Relaxed structures: I41/amd Mo2N(001) on Fm-3m Au(100)

1 cell of Mo2N(001) on 2 of Au(100), with [010] along [001]; the film is strained by −3.4% and −3.4% in the plane and +5.0% along its normal. The learned potential PET-MAD placed the film on the substrate, for up to three pairs of terminations. DFT then relaxed up to 6 Å on each side of the interface, with the rest of the substrate held and the rest of the film rigid, and the same atoms of each slab alone.

The strained slab of I41/amd Mo2N(001) alone (12 Mo and 6 N atoms), relaxed in r2SCAN+rVV10:
18
Lattice="2.9074 2.9074 0 -2.9074 2.9074 0 0 0 24" pbc="T T F"
N 2.865 2.935 6.58
Mo 1.411 4.389 6.942
Mo 1.411 1.481 6.978
Mo -0.042 2.934 8.683
Mo 2.864 2.936 8.807
N 1.41 4.389 9
N -0.042 2.934 10.868
Mo 1.412 1.481 11.012
Mo 1.416 4.383 11.156
Mo 2.879 2.922 12.878
Mo -0.041 2.93 13.023
N 1.415 1.479 13.127
N 2.872 2.926 15.004
Mo 1.414 4.385 15.144
Mo 1.419 1.472 15.275
Mo 0.003 2.889 17.043
Mo 2.839 2.956 17.043
N 1.383 4.415 17.412
